Relaxed structures from a DFT study of Ni on Ge's site at the 30° Shockley partial in Ge (Fd-3m)

They can include metastable forms and reference structures, such as a clean host or a free molecule. Learned potentials proposed many of the starting structures, and made any amorphous part.

The defect in the perfect supercell (Ge575Ni, charge +2), relaxed in r2SCAN:
576
Lattice="20.8635 -19.6703 0 20.8635 19.6703 0 0 0 16.0607" pbc="T T T"
Ge 20.863 -17.212 0.001
Ge 23.183 -16.393 0
Ge 16.228 -13.933 0
Ge 23.182 -13.934 -0.001
Ge 18.547 -13.115 0
Ge 11.591 -10.656 0
Ge 18.546 -10.655 -0.001
Ge 13.909 -9.837 0
Ge 20.865 -9.835 -0.001
Ge 13.909 -7.378 0
Ge 20.866 -7.377 -0.002
Ge 9.272 -6.559 0
Ge 16.228 -6.558 -0.001
Ge 9.271 -4.099 0
Ge 16.227 -4.099 -0.001
Ge 4.636 -3.279 0
Ge 11.59 -3.28 -0.001
Ge 18.545 -3.278 -0.001
Ge 4.635 -0.82 0.001
Ge 11.589 -0.82 0
Ge 18.545 -0.819 -0.001
Ge 25.5 -0.821 -0.001
Ge 39.407 -0.82 0.002
Ge 0.001 0 0.001
Ge 6.955 -0.001 -0.001
Ge 13.908 -0.002 -0.001
Ge 20.863 0 -0.002
Ge 34.773 -0.002 0.003
Ge 6.954 2.459 0
Ge 13.908 2.459 -0.001
Ge 20.863 2.458 0
Ge 27.817 2.457 0
Ge 34.774 2.461 0.001
Ge 16.225 3.277 -0.001
Ge 23.181 3.277 -0.001
Ge 30.135 3.274 0.001
Ge 37.092 3.276 0.001
Ge 16.227 5.738 -0.001
Ge 23.181 5.736 0.001
Ge 30.137 5.735 0.001
Ge 18.545 6.556 0
Ge 25.499 6.555 0.001
Ge 32.454 6.554 0.001
Ge 18.544 9.015 -0.002
Ge 25.499 9.014 0.001
Ge 20.862 9.834 0.001
Ge 27.817 9.832 0
Ge 20.86 12.292 0.002
Ge 27.817 12.291 0.001
Ge 16.208 13.11 -0.001
Ge 23.18 13.114 0.001
Ge 23.18 15.572 0.002
Ge 18.546 16.393 0.002
Ge 19.705 -16.392 2.008
Ge 19.706 -13.934 2.007
Ge 26.66 -13.934 2.006
Ge 15.069 -13.115 2.008
Ge 22.024 -13.114 2.007
Ge 15.069 -10.655 2.007
Ge 22.024 -10.656 2.005
Ge 28.982 -10.655 2.003
Ge 10.432 -9.838 2.008
Ge 17.387 -9.836 2.007
Ge 24.344 -9.836 2.005
Ge 10.431 -7.378 2.008
Ge 17.388 -7.377 2.007
Ge 24.352 -7.379 1.999
Ge 31.307 -7.369 1.989
Ge 12.75 -6.558 2.007
Ge 19.706 -6.556 2.006
Ge 26.677 -6.555 1.997
Ge 33.628 -6.56 1.965
Ge 5.794 -4.099 2.009
Ge 12.749 -4.099 2.007
Ge 19.705 -4.097 2.007
Ge 26.662 -4.1 2.003
Ge 33.61 -4.102 2.005
Ge 8.113 -3.279 2.007
Ge 15.067 -3.28 2.006
Ge 22.023 -3.278 2.005
Ge 28.978 -3.28 2.005
Ge 35.929 -3.282 2.006
Ge 1.157 -0.82 2.009
Ge 8.112 -0.82 2.008
Ge 15.067 -0.82 2.007
Ge 22.023 -0.82 2.007
Ge 28.979 -0.822 2.004
Ge 35.933 -0.822 2.01
Ge 3.476 -0.001 2.008
Ge 10.431 -0.001 2.006
Ge 17.385 0 2.006
Ge 24.34 0 2.006
Ge 31.296 -0.008 2.008
Ge 38.249 0 2.01
Ge 3.476 2.458 2.008
Ge 10.431 2.46 2.006
Ge 17.386 2.46 2.007
Ge 24.34 2.458 2.008
Ge 31.299 2.455 2.006
Ge 38.251 2.459 2.009
Ge 5.795 3.277 2.007
Ge 12.748 3.278 2.005
Ge 19.704 3.278 2.007
Ge 26.658 3.277 2.007
Ge 33.614 3.276 2.009
Ge 12.748 5.74 2.004
Ge 19.704 5.736 2.007
Ge 26.659 5.735 2.009
Ge 33.615 5.737 2.008
Ge 8.114 6.557 2.005
Ge 15.062 6.565 1.998
Ge 22.022 6.556 2.009
Ge 28.977 6.553 2.008
Ge 15.065 9.033 1.999
Ge 22.022 9.014 2.008
Ge 28.977 9.013 2.009
Ge 10.436 9.84 1.997
Ge 17.385 9.836 2.006
Ge 24.34 9.834 2.009
Ge 17.38 12.29 2.013
Ge 24.338 12.292 2.01
Ge 19.701 13.117 2.005
Ge 26.657 13.113 2.009
Ge 19.702 15.573 2.011
Ge 22.022 16.393 2.009
Ge 20.864 -17.212 4.016
Ge 23.181 -16.393 4.015
Ge 16.229 -13.934 4.016
Ge 23.182 -13.934 4.014
Ge 18.547 -13.114 4.015
Ge 25.5 -13.115 4.013
Ge 11.592 -10.656 4.015
Ge 18.547 -10.656 4.014
Ge 25.502 -10.657 4.012
Ge 13.911 -9.836 4.015
Ge 20.866 -9.836 4.013
Ge 27.82 -9.838 4.01
Ge 13.91 -7.377 4.015
Ge 20.87 -7.378 4.011
Ge 27.825 -7.379 4.008
Ge 9.27 -6.558 4.016
Ge 16.229 -6.557 4.014
Ge 23.191 -6.556 4.009
Ge 30.141 -6.557 4.005
Ge 9.271 -4.1 4.016
Ge 16.227 -4.098 4.015
Ge 23.184 -4.1 4.012
Ge 30.139 -4.1 4.012
Ge 37.089 -4.096 4.016
Ge 4.635 -3.279 4.016
Ge 11.589 -3.28 4.014
Ge 18.545 -3.277 4.014
Ge 25.502 -3.279 4.012
Ge 32.455 -3.28 4.019
Ge 4.634 -0.821 4.016
Ge 11.589 -0.82 4.015
Ge 18.545 -0.817 4.015
Ge 25.501 -0.822 4.013
Ge 32.458 -0.822 4.016
Ge 39.409 -0.819 4.017
Ge -0.001 0 4.017
Ge 6.953 -0.001 4.015
Ge 13.907 -0.001 4.013
Ge 20.863 0 4.014
Ge 27.819 -0.003 4.013
Ge 34.775 -0.001 4.016
Ge 6.953 2.457 4.015
Ge 13.906 2.46 4.014
Ge 20.863 2.459 4.015
Ge 27.819 2.456 4.014
Ge 34.775 2.458 4.017
Ge 9.271 3.277 4.014
Ge 16.222 3.281 4.011
Ge 23.181 3.278 4.015
Ge 30.137 3.272 4.015
Ge 37.092 3.278 4.016
Ge 9.272 5.736 4.013
Ge 16.224 5.745 4.011
Ge 23.181 5.736 4.016
Ge 30.139 5.733 4.015
Ge 11.589 6.557 4.012
Ge 18.543 6.556 4.015
Ge 25.499 6.555 4.016
Ge 32.456 6.554 4.016
Ge 11.589 9.016 4.008
Ge 18.545 9.014 4.017
Ge 25.499 9.014 4.017
Ge 13.906 9.837 4.011
Ge 20.862 9.836 4.016
Ge 27.817 9.832 4.017
Ge 13.914 12.292 4.005
Ge 20.857 12.292 4.018
Ge 27.815 12.29 4.017
Ge 16.225 13.115 4.017
Ge 23.177 13.116 4.015
Ge 23.179 15.572 4.018
Ge 18.543 16.393 4.018
Ge 19.704 -16.393 6.023
Ge 19.705 -13.934 6.022
Ge 26.659 -13.935 6.021
Ge 15.07 -13.114 6.023
Ge 22.023 -13.115 6.022
Ge 15.07 -10.656 6.022
Ge 22.024 -10.657 6.021
Ge 28.978 -10.656 6.019
Ge 10.432 -9.838 6.023
Ge 17.389 -9.835 6.022
Ge 24.342 -9.838 6.019
Ge 10.431 -7.379 6.023
Ge 17.391 -7.377 6.021
Ge 24.345 -7.38 6.019
Ge 31.297 -7.379 6.015
Ge 12.75 -6.558 6.022
Ge 19.711 -6.556 6.02
Ge 26.663 -6.558 6.017
Ge 33.609 -6.556 6.022
Ge 5.792 -4.1 6.024
Ge 12.749 -4.099 6.022
Ge 19.706 -4.098 6.021
Ge 26.661 -4.101 6.02
Ge 33.615 -4.101 6.027
Ge 8.111 -3.28 6.023
Ge 15.067 -3.279 6.021
Ge 22.024 -3.278 6.02
Ge 28.978 -3.279 6.02
Ge 35.932 -3.28 6.026
Ge 1.158 -0.819 6.024
Ge 8.111 -0.822 6.022
Ge 15.066 -0.819 6.022
Ge 22.024 -0.821 6.021
Ge 28.979 -0.821 6.022
Ge 35.932 -0.821 6.025
Ge 3.476 0 6.023
Ge 10.429 -0.002 6.022
Ge 17.383 0.003 6.021
Ge 24.342 -0.001 6.021
Ge 31.296 -0.004 6.024
Ge 38.249 -0.001 6.024
Ge 3.477 2.458 6.022
Ge 10.43 2.457 6.021
Ge 17.384 2.465 6.021
Ge 24.341 2.457 6.022
Ge 31.299 2.455 6.024
Ge 38.251 2.457 6.024
Ge 5.795 3.277 6.022
Ge 12.747 3.277 6.021
Ge 19.703 3.279 6.022
Ge 26.659 3.276 6.022
Ge 33.616 3.277 6.024
Ge 12.746 5.736 6.021
Ge 19.703 5.737 6.024
Ge 26.66 5.734 6.023
Ge 33.616 5.735 6.023
Ge 28.979 6.55 6.023
Ge 8.113 6.555 6.02
Ge 15.063 6.556 6.021
Ge 22.02 6.557 6.024
Ge 15.068 9.015 6.021
Ge 22.02 9.014 6.025
Ge 28.979 9.011 6.024
Ge 10.432 9.833 6.019
Ge 17.384 9.835 6.024
Ge 24.338 9.835 6.024
Ge 17.384 12.292 6.029
Ge 24.332 12.291 6.026
Ge 19.7 13.116 6.026
Ge 26.653 13.113 6.024
Ge 19.702 15.574 6.026
Ge 22.021 16.393 6.025
Ge 20.864 -17.212 8.03
Ge 23.181 -16.393 8.03
Ge 16.229 -13.934 8.03
Ge 23.182 -13.935 8.028
Ge 18.547 -13.114 8.03
Ge 25.5 -13.116 8.028
Ge 11.592 -10.657 8.031
Ge 18.547 -10.656 8.03
Ge 25.501 -10.658 8.027
Ge 13.91 -9.837 8.03
Ge 20.866 -9.836 8.028
Ge 27.819 -9.839 8.027
Ge 13.91 -7.378 8.03
Ge 20.867 -7.378 8.029
Ge 27.82 -7.381 8.026
Ge 9.27 -6.559 8.03
Ge 16.229 -6.557 8.028
Ge 23.188 -6.556 8.027
Ge 30.136 -6.558 8.022
Ge 9.271 -4.1 8.03
Ge 16.227 -4.098 8.029
Ge 23.183 -4.1 8.028
Ge 30.138 -4.101 8.03
Ge 37.087 -4.098 8.037
Ge 4.634 -3.279 8.032
Ge 11.589 -3.28 8.03
Ge 18.545 -3.277 8.028
Ge 25.501 -3.279 8.027
Ge 32.454 -3.284 8.037
Ge 4.634 -0.821 8.031
Ge 11.589 -0.821 8.03
Ge 18.545 -0.818 8.028
Ge 25.501 -0.821 8.029
Ge 32.458 -0.825 8.034
Ge 39.408 -0.82 8.033
Ge -0.001 0 8.031
Ge 6.953 -0.002 8.03
Ge 13.907 -0.002 8.03
Ge 20.863 0 8.028
Ge 27.818 -0.002 8.029
Ge 34.774 -0.003 8.033
Ge 6.953 2.457 8.029
Ge 13.906 2.458 8.029
Ge 20.864 2.458 8.03
Ge 27.819 2.457 8.03
Ge 34.775 2.456 8.031
Ge 9.271 3.276 8.028
Ge 16.223 3.279 8.031
Ge 23.181 3.277 8.029
Ge 30.138 3.27 8.033
Ge 37.092 3.277 8.031
Ge 9.271 5.735 8.028
Ge 16.225 5.741 8.031
Ge 23.181 5.735 8.031
Ge 30.139 5.732 8.033
Ge 11.589 6.555 8.028
Ge 18.542 6.556 8.032
Ge 25.499 6.555 8.03
Ge 32.456 6.554 8.03
Ge 11.587 9.013 8.029
Ge 18.544 9.014 8.032
Ge 25.499 9.013 8.031
Ge 13.905 9.834 8.03
Ge 20.861 9.835 8.033
Ge 27.817 9.831 8.03
Ge 13.909 12.289 8.042
Ge 20.851 12.291 8.038
Ge 27.815 12.29 8.03
Ge 16.221 13.113 8.038
Ge 23.172 13.115 8.036
Ge 23.178 15.572 8.033
Ge 18.542 16.391 8.034
Ge 19.705 -16.393 10.038
Ge 19.706 -13.934 10.037
Ge 26.658 -13.936 10.035
Ge 15.069 -13.117 10.037
Ge 22.024 -13.115 10.036
Ge 15.069 -10.657 10.038
Ge 22.023 -10.656 10.036
Ge 28.979 -10.657 10.034
Ge 10.432 -9.838 10.037
Ge 17.388 -9.837 10.037
Ge 24.344 -9.837 10.034
Ge 10.431 -7.378 10.038
Ge 17.387 -7.378 10.037
Ge 24.345 -7.38 10.037
Ge 31.295 -7.373 10.036
Ge 12.75 -6.559 10.037
Ge 19.706 -6.556 10.035
Ge 26.667 -6.556 10.033
Ge 5.794 -4.1 10.038
Ge 12.749 -4.099 10.037
Ge 19.705 -4.097 10.036
Ge 26.66 -4.1 10.037
Ge 8.112 -3.28 10.038
Ge 15.067 -3.28 10.037
Ge 22.023 -3.279 10.036
Ge 28.977 -3.279 10.035
Ge 35.926 -3.286 10.048
Ge 1.156 -0.821 10.039
Ge 8.112 -0.821 10.037
Ge 15.067 -0.82 10.037
Ge 22.023 -0.821 10.036
Ge 28.978 -0.822 10.038
Ge 35.931 -0.826 10.041
Ge 3.476 -0.001 10.038
Ge 10.43 -0.003 10.037
Ge 17.384 0 10.036
Ge 24.34 -0.001 10.036
Ge 31.298 -0.015 10.043
Ge 38.248 -0.002 10.04
Ge 3.476 2.457 10.037
Ge 10.43 2.457 10.036
Ge 17.386 2.46 10.037
Ge 24.341 2.457 10.037
Ge 31.299 2.451 10.044
Ge 38.251 2.457 10.038
Ge 5.794 3.276 10.037
Ge 12.748 3.274 10.037
Ge 19.704 3.277 10.037
Ge 26.658 3.277 10.037
Ge 33.614 3.274 10.038
Ge 12.748 5.735 10.036
Ge 19.705 5.736 10.04
Ge 26.659 5.735 10.038
Ge 33.614 5.735 10.039
Ge 8.113 6.554 10.035
Ge 15.062 6.556 10.042
Ge 22.022 6.555 10.038
Ge 28.977 6.553 10.038
Ge 15.067 9.02 10.036
Ge 22.022 9.013 10.04
Ge 28.977 9.013 10.039
Ge 10.433 9.836 10.039
Ge 17.382 9.834 10.043
Ge 24.339 9.834 10.038
Ge 24.337 12.291 10.039
Ge 26.656 13.112 10.038
Ge 19.698 15.571 10.042
Ge 22.02 16.392 10.041
Ge 33.616 -6.57 10.08
Ge 33.608 -4.111 10.054
Ge 17.361 12.289 10.053
Ge 19.688 13.115 10.051
Ge 20.862 -17.213 12.046
Ge 23.182 -16.394 12.045
Ge 16.227 -13.935 12.046
Ge 23.181 -13.935 12.045
Ge 18.547 -13.116 12.044
Ge 25.502 -13.116 12.043
Ge 11.591 -10.656 12.046
Ge 18.545 -10.656 12.045
Ge 25.498 -10.658 12.043
Ge 13.909 -9.837 12.045
Ge 20.865 -9.836 12.043
Ge 27.821 -9.836 12.041
Ge 13.909 -7.378 12.045
Ge 20.865 -7.378 12.044
Ge 27.821 -7.382 12.047
Ge 9.271 -6.559 12.045
Ge 16.228 -6.558 12.044
Ge 23.185 -6.557 12.042
Ge 9.271 -4.099 12.045
Ge 16.227 -4.099 12.044
Ge 23.182 -4.099 12.044
Ge 30.142 -4.105 12.043
Ge 4.636 -3.28 12.046
Ge 11.59 -3.281 12.045
Ge 18.545 -3.278 12.044
Ge 25.5 -3.279 12.044
Ge 4.635 -0.821 12.045
Ge 11.59 -0.821 12.045
Ge 18.545 -0.819 12.044
Ge 25.5 -0.821 12.044
Ge 39.404 -0.823 12.048
Ge -0.001 -0.002 12.047
Ge 6.954 -0.002 12.045
Ge 13.908 -0.003 12.045
Ge 20.863 -0.001 12.043
Ge 27.818 -0.002 12.045
Ge 34.772 -0.007 12.048
Ge 6.953 2.457 12.044
Ge 13.908 2.458 12.044
Ge 20.864 2.458 12.045
Ge 27.817 2.457 12.045
Ge 34.773 2.458 12.047
Ge 9.271 3.274 12.044
Ge 16.225 3.277 12.045
Ge 23.181 3.277 12.044
Ge 30.135 3.274 12.045
Ge 37.091 3.274 12.046
Ge 9.271 5.735 12.043
Ge 16.227 5.738 12.045
Ge 23.181 5.736 12.046
Ge 30.137 5.735 12.046
Ge 11.588 6.549 12.044
Ge 18.545 6.556 12.046
Ge 25.499 6.555 12.045
Ge 32.455 6.554 12.045
Ge 11.593 9.012 12.047
Ge 25.499 9.013 12.046
Ge 20.861 9.834 12.047
Ge 27.817 9.832 12.045
Ge 20.86 12.291 12.048
Ge 27.816 12.291 12.046
Ge 23.179 13.113 12.047
Ge 23.18 15.571 12.047
Ge 30.151 -6.562 12.054
Ge 37.078 -4.109 12.06
Ge 32.468 -3.311 12.081
Ge 32.46 -0.834 12.059
Ge 18.544 9.014 12.05
Ge 13.903 9.845 12.051
Ge 16.174 13.102 12.072
Ge 18.539 16.388 12.051
Ge 13.813 12.312 12.19
Ge 28.985 -10.64 14.048
Ge 31.314 -9.797 14.044
Ge 31.456 -7.316 14.017
Ge 26.664 -6.556 14.049
Ge 19.703 -16.398 14.053
Ge 19.702 -13.936 14.053
Ge 26.662 -13.928 14.051
Ge 15.069 -13.116 14.053
Ge 22.023 -13.117 14.052
Ge 15.068 -10.655 14.053
Ge 22.021 -10.657 14.052
Ge 10.431 -9.838 14.053
Ge 17.387 -9.836 14.052
Ge 24.343 -9.837 14.05
Ge 10.431 -7.378 14.053
Ge 17.387 -7.377 14.052
Ge 24.341 -7.379 14.051
Ge 12.749 -6.559 14.053
Ge 19.706 -6.557 14.051
Ni 33.617 -6.549 14.056
Ge 33.599 -4.258 14.081
Ge 5.794 -4.1 14.054
Ge 12.749 -4.099 14.053
Ge 19.704 -4.098 14.052
Ge 26.662 -4.098 14.051
Ge 8.113 -3.28 14.053
Ge 15.068 -3.28 14.052
Ge 22.023 -3.279 14.051
Ge 28.982 -3.283 14.051
Ge 35.896 -3.308 14.061
Ge 1.158 -0.819 14.054
Ge 8.112 -0.821 14.053
Ge 15.068 -0.82 14.052
Ge 22.023 -0.82 14.052
Ge 28.977 -0.824 14.052
Ge 35.919 -0.831 14.057
Ge 3.479 0.001 14.053
Ge 10.431 -0.003 14.052
Ge 17.385 0 14.052
Ge 24.34 -0.001 14.051
Ge 31.294 -0.004 14.054
Ge 38.245 -0.012 14.055
Ge 3.478 2.461 14.053
Ge 10.43 2.458 14.052
Ge 17.386 2.46 14.053
Ge 24.34 2.457 14.053
Ge 31.296 2.459 14.054
Ge 38.245 2.453 14.054
Ge 5.799 3.28 14.052
Ge 12.748 3.274 14.052
Ge 19.704 3.277 14.052
Ge 26.658 3.277 14.053
Ge 33.614 3.275 14.054
Ge 12.749 5.737 14.051
Ge 19.705 5.736 14.054
Ge 26.658 5.735 14.054
Ge 33.614 5.737 14.053
Ge 8.124 6.563 14.05
Ge 15.066 6.553 14.053
Ge 22.022 6.556 14.054
Ge 28.976 6.553 14.053
Ge 15.062 9.017 14.052
Ge 22.022 9.014 14.055
Ge 28.977 9.013 14.054
Ge 17.381 9.838 14.055
Ge 24.34 9.834 14.054
Ge 17.379 12.298 14.058
Ge 24.338 12.292 14.055
Ge 19.703 13.114 14.055
Ge 26.657 13.112 14.054
Ge 19.701 15.571 14.056
Ge 22.023 16.393 14.054
Ge 13.854 12.36 15.918
Ge 27.841 -7.379 16.042
Ge 30.181 -6.559 16.019
Ge 32.463 -3.288 16.049
Ge 11.598 9.027 16.048
Ge 13.905 9.877 16.042
Ge 25.503 -13.114 16.059
Ge 25.5 -10.656 16.057
Ge 27.824 -9.834 16.056
Ge 23.185 -6.556 16.058
Ge 23.183 -4.098 16.059
Ge 30.145 -4.102 16.059
Ge 37.089 -4.103 16.058
Ge 25.5 -3.279 16.057
Ge 32.459 -0.818 16.056
Ge 27.817 -0.002 16.058
Ge 9.273 3.278 16.059
Ge 9.274 5.74 16.058
Ge 11.592 6.56 16.056
